Relaxed structures from a DFT study of Be on In's site at the In core of the 30° Shockley partial in InP (F-43m)

They can include metastable forms and reference structures, such as a clean host or a free molecule. Learned potentials proposed many of the starting structures, and made any amorphous part.

The defect in the dipole's cell (BeIn287P288), relaxed in r2SCAN:
576
Lattice="22.3452 -20.4671 0.9988 21.172 20.4671 -0.9253 0 0 16.707" pbc="T T T"
P 13.006 9.791 -0.405
In 27.55 7.224 -0.25
P 27.517 9.776 -0.255
In 15.432 10.637 -0.276
In 29.916 10.63 -0.337
P 15.461 13.203 -0.254
In 17.97 3.838 -0.151
P 17.896 6.39 -0.225
P 25.147 6.375 -0.189
In 20.313 7.229 -0.189
P 20.284 9.785 -0.208
In 22.697 10.63 -0.203
P 22.698 13.186 -0.167
In 17.886 14.049 -0.176
In 25.105 14.035 -0.201
P 22.819 2.968 -0.1
In 25.221 3.821 -0.125
P 17.951 16.61 -0.083
P 25.128 16.59 -0.119
In 20.378 17.47 -0.062
In 15.863 0.441 0.037
In 22.964 0.415 0.04
P 13.524 -0.482 0.141
In 20.712 -2.982 0.175
In 13.552 -3.036 0.293
In 28.023 -2.973 0.251
P 30.528 -7.226 0.393
P 32.959 -3.743 0.367
In 11.18 -6.569 0.482
In 32.942 -6.323 0.487
P 11.228 -4.054 0.493
P 8.743 -7.295 0.62
In 6.347 -3.01 0.736
In 35.367 -2.871 0.823
P 6.387 -0.446 0.87
In 4.052 0.466 0.988
P 42.924 -0.437 1.098
P 35.4 -0.301 1.204
In 40.527 0.425 1.165
P 4.404 3.001 1.239
In 6.859 3.83 1.302
P 6.922 6.388 1.418
In 35.902 3.871 1.483
P 35.958 6.417 1.544
P 9.973 -0.64 1.634
Be 33.557 0.713 1.639
In 9.361 7.204 1.617
P 33.576 2.849 1.693
P 11.893 2.92 1.717
In 31.163 7.265 1.711
P 31.142 9.811 1.735
In 11.796 10.671 1.664
In 14.304 3.824 1.846
P 14.245 6.383 1.764
P 28.767 6.397 1.834
P 16.652 9.792 1.822
In 26.312 10.628 1.84
In 28.812 3.845 1.879
P 21.526 6.379 1.907
In 16.668 7.231 1.853
In 23.935 7.226 1.897
P 23.904 9.781 1.883
In 19.073 10.635 1.879
P 19.09 13.194 1.912
P 26.306 13.182 1.873
In 21.506 14.045 1.931
P 19.188 2.977 1.958
P 26.43 2.967 1.968
In 21.599 3.824 1.975
P 21.562 16.603 2.019
In 23.975 17.468 1.995
P 24.212 -0.437 2.125
P 31.703 -0.283 2.105
In 12.245 0.409 2.143
In 19.356 0.428 2.138
In 26.616 0.415 2.096
In 21.938 -16.615 2.241
P 16.956 -0.427 2.187
P 19.528 -17.482 2.287
P 22.009 -14.056 2.329
In 24.427 -13.203 2.337
In 22.002 -6.39 2.339
P 21.942 -3.834 2.266
In 17.108 -2.98 2.299
In 24.357 -2.99 2.277
In 17.195 -13.204 2.386
P 17.2 -10.648 2.42
P 24.457 -10.64 2.37
In 19.611 -9.795 2.371
In 26.879 -9.789 2.416
P 19.589 -7.239 2.356
P 26.885 -7.221 2.387
In 14.757 -6.405 2.445
P 14.714 -3.85 2.407
P 29.303 -3.779 2.365
In 31.724 -2.855 2.402
In 29.311 -6.356 2.462
In 9.964 -3.104 2.477
P 31.728 -10.685 2.561
In 12.379 -9.821 2.562
P 12.361 -7.273 2.606
P 34.16 -7.216 2.598
In 7.536 -6.441 2.714
In 36.587 -6.374 2.811
P 7.56 -3.89 2.774
In 7.821 0.426 2.801
P 36.626 -3.8 2.885
In 39.076 -2.988 3
P 2.96 -0.439 3.095
In 0.571 0.436 3.149
P 39.224 -0.424 3.205
In 36.827 0.473 3.228
P 8.134 2.926 3.374
P 37.094 3.009 3.552
In 34.776 7.259 3.65
In 10.593 3.722 3.746
In 32.374 3.868 3.711
P 10.585 6.308 3.727
P 32.374 6.414 3.776
In 13.002 7.212 3.835
P 13.006 9.789 3.772
In 29.93 10.651 3.828
In 27.552 7.241 3.922
P 27.526 9.794 3.92
In 15.427 10.648 3.896
P 15.446 13.218 3.912
P 15.53 2.97 3.972
P 30.007 3.002 3.977
In 17.955 3.819 4.031
In 25.216 3.827 4.044
P 17.889 6.377 3.953
P 25.151 6.381 3.984
In 20.307 7.224 3.99
P 20.286 9.783 3.968
In 22.7 10.634 3.975
P 22.714 13.193 4.009
In 17.875 14.049 3.997
In 25.124 14.05 3.976
In 30.22 0.462 4.067
P 22.819 2.971 4.071
P 17.931 16.612 4.085
P 25.188 16.612 4.056
In 20.356 17.467 4.111
P 20.596 -0.436 4.212
P 27.839 -0.437 4.201
In 15.665 0.425 4.237
In 22.99 0.42 4.196
P 23.127 -17.474 4.327
In 25.55 -16.613 4.334
In 20.727 -2.988 4.348
In 18.331 -16.612 4.379
P 25.628 -14.056 4.429
In 20.801 -13.201 4.421
P 23.22 -7.235 4.434
In 18.382 -6.395 4.446
P 18.325 -3.841 4.38
P 25.59 -3.834 4.382
In 28.012 -2.989 4.42
P 13.225 -0.437 4.368
P 18.389 -14.055 4.465
In 28.054 -13.211 4.497
P 20.818 -10.643 4.457
P 28.091 -10.647 4.516
In 16.003 -9.804 4.519
In 23.234 -9.794 4.453
P 15.979 -7.253 4.515
In 25.641 -6.394 4.462
In 13.479 -2.987 4.473
P 13.602 -10.668 4.615
In 30.518 -9.801 4.629
P 30.53 -7.224 4.572
P 32.974 -3.745 4.556
In 11.117 -6.361 4.668
In 32.949 -6.335 4.663
P 11.061 -3.771 4.686
P 8.737 -7.265 4.793
In 6.433 -3.003 4.905
In 35.418 -2.994 5
P 6.73 -0.443 4.995
In 4.284 0.425 5.13
P 42.834 -0.437 5.264
In 40.438 0.437 5.316
P 35.708 -0.437 5.377
P 4.442 2.98 5.405
In 6.883 3.812 5.459
P 6.932 6.376 5.581
In 35.975 3.917 5.669
P 35.974 6.455 5.737
In 9.365 7.202 5.784
In 11.795 10.667 5.841
In 33.54 0.668 5.862
P 11.844 2.884 5.925
P 33.55 3.154 5.871
P 14.232 6.36 5.946
In 31.154 7.261 5.87
P 31.139 9.809 5.896
In 14.276 3.793 6.036
P 28.759 6.398 6.006
In 16.657 7.221 6.027
P 16.646 9.786 5.992
In 26.31 10.622 6.017
P 19.195 2.976 6.132
P 26.416 2.969 6.139
In 28.795 3.85 6.061
P 21.529 6.377 6.083
In 23.938 7.222 6.074
P 23.903 9.777 6.061
In 19.069 10.631 6.052
P 19.089 13.192 6.08
P 26.3 13.175 6.057
In 21.506 14.046 6.1
In 21.605 3.822 6.151
P 21.565 16.606 6.18
In 23.978 17.477 6.151
P 16.976 -0.437 6.284
P 24.182 -0.443 6.3
P 31.358 -0.443 6.255
In 19.371 0.425 6.274
In 26.576 0.418 6.263
In 21.919 -16.615 6.417
P 21.937 -3.836 6.45
P 19.504 -17.479 6.459
P 21.997 -14.058 6.504
In 24.414 -13.202 6.514
P 24.445 -10.644 6.545
P 19.588 -7.235 6.54
In 22 -6.392 6.519
P 14.714 -3.859 6.532
P 29.252 -3.828 6.546
In 17.106 -2.988 6.454
In 24.349 -2.994 6.454
In 17.212 -13.183 6.568
P 17.206 -10.632 6.606
In 19.616 -9.789 6.552
In 26.868 -9.803 6.596
P 26.864 -7.241 6.565
In 14.762 -6.413 6.601
In 29.288 -6.395 6.644
In 31.684 -2.991 6.611
In 12.104 0.399 6.564
P 31.728 -10.688 6.735
In 12.378 -9.829 6.695
P 12.363 -7.281 6.693
P 34.159 -7.222 6.781
In 7.53 -6.456 6.903
In 9.928 -3.103 6.915
In 36.59 -6.396 7.006
P 7.529 -3.91 6.995
P 36.635 -3.828 7.104
In 39.081 -3.002 7.186
P 2.98 -0.426 7.178
In 7.678 0.442 7.228
In 0.58 0.436 7.254
P 39.272 -0.442 7.416
In 36.899 0.462 7.543
P 8.089 2.962 7.576
P 9.931 -0.631 7.742
P 37.092 3.011 7.749
In 34.767 7.294 7.843
In 10.562 3.74 7.941
P 10.575 6.321 7.906
P 13.005 9.788 7.95
In 32.329 3.945 7.993
P 32.353 6.48 7.963
In 12.996 7.213 8.011
In 29.918 10.625 8.001
P 15.561 2.974 8.146
P 29.985 3.001 8.15
P 17.896 6.391 8.128
In 27.55 7.223 8.108
P 20.284 9.785 8.145
P 27.518 9.775 8.098
In 15.431 10.634 8.075
P 15.46 13.2 8.094
In 17.973 3.837 8.204
In 25.218 3.817 8.233
P 25.148 6.371 8.164
In 20.315 7.228 8.167
In 22.698 10.629 8.153
P 22.696 13.186 8.187
In 17.887 14.043 8.173
In 25.104 14.034 8.153
P 25.125 16.59 8.234
In 30.11 0.458 8.307
P 22.817 2.965 8.252
P 17.955 16.603 8.261
In 20.381 17.469 8.286
P 27.748 -0.451 8.372
P 20.554 -0.431 8.396
In 15.866 0.441 8.393
In 22.961 0.412 8.38
P 23.129 -17.478 8.489
In 25.556 -16.619 8.491
In 20.71 -2.984 8.525
P 13.527 -0.482 8.495
In 18.33 -16.613 8.566
P 18.391 -14.057 8.645
P 25.628 -14.062 8.594
In 20.802 -13.205 8.603
P 20.818 -10.647 8.636
In 23.233 -9.801 8.634
P 23.215 -7.244 8.612
In 18.369 -6.387 8.626
In 25.632 -6.403 8.641
P 18.302 -3.831 8.558
P 25.573 -3.846 8.56
In 13.553 -3.036 8.646
In 27.989 -2.997 8.607
In 28.059 -13.229 8.665
P 28.089 -10.662 8.69
In 15.991 -9.789 8.7
P 15.96 -7.235 8.697
P 13.578 -10.622 8.796
In 30.516 -9.814 8.807
P 30.527 -7.238 8.751
In 11.181 -6.57 8.834
In 32.948 -6.346 8.848
P 11.229 -4.055 8.846
P 32.978 -3.761 8.751
P 8.744 -7.299 8.967
In 6.346 -3.012 9.09
In 35.418 -2.93 9.193
P 6.383 -0.448 9.222
In 4.046 0.464 9.338
P 42.932 -0.438 9.433
In 40.538 0.428 9.491
P 35.593 -0.385 9.576
P 4.401 2.998 9.592
In 6.856 3.827 9.656
P 6.92 6.384 9.772
In 35.921 3.896 9.865
P 35.972 6.442 9.907
P 9.972 -0.641 9.988
P 33.518 3.126 10.044
In 9.359 7.199 9.971
In 11.794 10.663 10.022
P 11.893 2.919 10.071
P 14.245 6.382 10.118
In 31.144 7.294 10.07
P 31.136 9.834 10.086
In 14.304 3.823 10.2
P 28.765 6.387 10.192
In 16.668 7.231 10.206
P 16.65 9.792 10.176
P 23.907 9.778 10.238
In 19.072 10.635 10.233
In 26.316 10.625 10.196
P 26.307 13.18 10.227
P 19.193 2.976 10.314
P 26.429 2.966 10.328
In 21.605 3.82 10.334
In 28.82 3.832 10.273
P 21.53 6.376 10.262
In 23.941 7.221 10.255
P 19.086 13.195 10.267
In 21.503 14.046 10.284
In 23.971 17.468 10.349
P 31.259 -0.459 10.377
P 21.557 16.605 10.374
P 16.964 -0.425 10.541
P 24.175 -0.446 10.482
In 12.245 0.408 10.497
In 19.367 0.427 10.495
In 26.566 0.414 10.464
P 19.52 -17.483 10.635
In 21.932 -16.621 10.591
P 21.93 -3.839 10.62
In 24.342 -2.998 10.632
P 22.003 -14.064 10.681
In 17.205 -13.188 10.745
In 24.421 -13.215 10.69
P 24.443 -10.655 10.723
In 19.614 -9.792 10.726
P 26.854 -7.254 10.741
P 19.586 -7.237 10.71
In 21.997 -6.394 10.694
P 29.228 -3.848 10.722
In 17.11 -2.978 10.653
In 33.503 0.661 10.694
P 17.205 -10.636 10.775
In 26.865 -9.814 10.77
In 14.758 -6.402 10.799
In 29.276 -6.408 10.82
P 14.716 -3.847 10.761
In 9.963 -3.106 10.83
In 31.643 -2.965 10.766
P 31.726 -10.691 10.917
In 12.38 -9.815 10.919
P 12.362 -7.267 10.96
P 34.163 -7.226 10.962
In 7.539 -6.448 11.067
P 7.56 -3.895 11.127
In 36.595 -6.401 11.175
In 7.817 0.424 11.155
P 36.653 -3.837 11.261
In 39.1 -3.009 11.359
P 2.954 -0.439 11.447
In 0.563 0.434 11.501
P 39.353 -0.458 11.566
In 36.967 0.382 11.659
P 8.132 2.924 11.728
P 37.095 2.961 11.907
In 34.779 7.273 12.015
In 10.592 3.72 12.1
P 10.584 6.306 12.082
P 13.006 9.785 12.129
In 32.384 3.984 12.175
P 32.353 6.51 12.154
In 13.001 7.21 12.189
In 29.933 10.647 12.194
P 15.531 2.97 12.326
P 30.044 2.965 12.337
P 17.89 6.377 12.307
P 25.159 6.376 12.343
In 20.308 7.224 12.343
In 27.562 7.235 12.286
P 20.286 9.783 12.322
P 27.529 9.789 12.277
In 15.428 10.642 12.256
In 22.701 10.634 12.328
P 15.448 13.21 12.282
In 25.124 14.051 12.329
P 22.828 2.969 12.432
In 17.957 3.818 12.385
In 25.229 3.82 12.415
P 22.713 13.194 12.362
In 17.876 14.044 12.359
P 25.186 16.612 12.409
In 30.132 0.39 12.519
P 17.934 16.603 12.458
In 20.356 17.465 12.472
P 27.747 -0.455 12.58
P 20.605 -0.434 12.576
In 15.668 0.425 12.591
In 23.002 0.419 12.575
P 23.122 -17.477 12.678
In 18.316 -16.625 12.735
In 25.546 -16.617 12.687
P 18.327 -3.838 12.736
P 25.566 -3.849 12.738
In 20.729 -2.987 12.706
P 13.228 -0.437 12.721
P 18.391 -14.064 12.818
P 25.626 -14.06 12.783
In 20.8 -13.208 12.776
P 20.814 -10.649 12.812
In 23.229 -9.802 12.808
P 23.209 -7.244 12.79
In 18.385 -6.391 12.803
In 25.628 -6.406 12.819
In 13.48 -2.986 12.827
In 27.982 -3.001 12.785
In 28.053 -13.215 12.852
P 28.09 -10.652 12.87
In 16.008 -9.795 12.876
P 15.982 -7.245 12.87
P 30.532 -7.229 12.925
P 32.986 -3.734 12.902
P 13.608 -10.654 12.972
In 30.518 -9.804 12.985
In 11.117 -6.36 13.023
In 32.949 -6.321 13.018
P 11.062 -3.77 13.04
P 8.738 -7.267 13.151
In 6.432 -3.005 13.257
P 6.725 -0.444 13.349
In 35.452 -2.975 13.363
In 4.278 0.424 13.485
In 33.603 0.645 13.498
P 42.858 -0.442 13.636
In 40.467 0.429 13.712
P 35.848 -0.475 13.799
P 4.439 2.979 13.759
In 6.881 3.812 13.813
P 6.932 6.376 13.936
In 35.959 3.897 14.017
P 35.985 6.444 14.086
In 9.364 7.203 14.139
P 33.577 3.095 14.227
In 11.794 10.673 14.195
P 11.843 2.884 14.278
P 14.232 6.359 14.3
In 31.156 7.27 14.275
P 31.139 9.816 14.274
In 14.275 3.793 14.389
In 28.837 3.826 14.411
P 21.53 6.377 14.436
P 28.768 6.384 14.369
In 16.657 7.219 14.381
In 23.939 7.222 14.427
P 16.648 9.783 14.35
P 23.904 9.777 14.413
In 19.07 10.63 14.408
In 26.311 10.622 14.371
P 19.09 13.191 14.441
P 26.3 13.175 14.409
P 19.196 2.976 14.486
P 26.442 2.967 14.508
In 21.606 3.823 14.507
In 21.506 14.045 14.455
P 21.566 16.604 14.54
In 23.978 17.477 14.507
P 16.978 -0.435 14.639
P 31.497 -0.374 14.59
In 19.373 0.426 14.632
P 24.206 -0.437 14.688
In 26.61 0.417 14.684
P 19.507 -17.481 14.814
In 21.919 -16.616 14.772
P 21.94 -3.833 14.808
In 17.107 -2.987 14.81
In 24.354 -2.99 14.818
P 21.999 -14.059 14.86
In 17.214 -13.185 14.919
In 24.415 -13.201 14.868
P 24.447 -10.643 14.899
In 19.618 -9.788 14.907
In 26.87 -9.799 14.95
P 19.59 -7.233 14.895
P 26.868 -7.237 14.917
In 22.003 -6.389 14.877
P 14.715 -3.858 14.887
P 29.261 -3.817 14.889
In 31.679 -2.909 14.926
In 12.103 0.399 14.917
P 17.21 -10.633 14.96
P 12.364 -7.278 15.049
In 14.762 -6.411 14.957
In 29.291 -6.382 14.991
P 31.728 -10.687 15.091
In 12.378 -9.825 15.053
P 34.157 -7.216 15.134
In 7.531 -6.457 15.259
P 7.529 -3.91 15.349
In 9.928 -3.102 15.268
In 36.586 -6.388 15.371
P 36.629 -3.825 15.483
P 2.984 -0.427 15.54
In 39.073 -2.991 15.551
In 0.585 0.435 15.627
In 7.678 0.443 15.58
P 39.275 -0.436 15.807
In 36.882 0.459 15.942
P 8.089 2.962 15.929
P 9.93 -0.631 16.095
P 37.107 3.009 16.097
In 34.769 7.286 16.183
In 10.562 3.741 16.294
P 10.575 6.322 16.26
P 32.38 6.412 16.337
In 32.411 3.855 16.359
In 12.997 7.216 16.365
P 15.559 2.974 16.499
P 30.031 2.995 16.515
In 30.324 0.459 16.71
P 23.131 -17.476 16.846
In 25.557 -16.617 16.847
P 20.556 -0.429 16.755
P 27.905 -0.42 16.762
In 18.337 -16.614 16.922
P 25.631 -14.058 16.949
P 18.304 -3.831 16.914
P 25.602 -3.827 16.916
P 18.397 -14.056 16.997
In 20.805 -13.2 16.957
In 28.061 -13.223 17.019
P 28.092 -10.655 17.044
P 20.825 -10.643 16.99
In 23.239 -9.792 16.988
P 23.228 -7.233 16.967
In 18.37 -6.387 16.98
In 25.648 -6.387 16.996
P 13.58 -10.629 17.148
In 15.991 -9.793 17.052
P 15.961 -7.238 17.051
In 30.517 -9.803 17.16
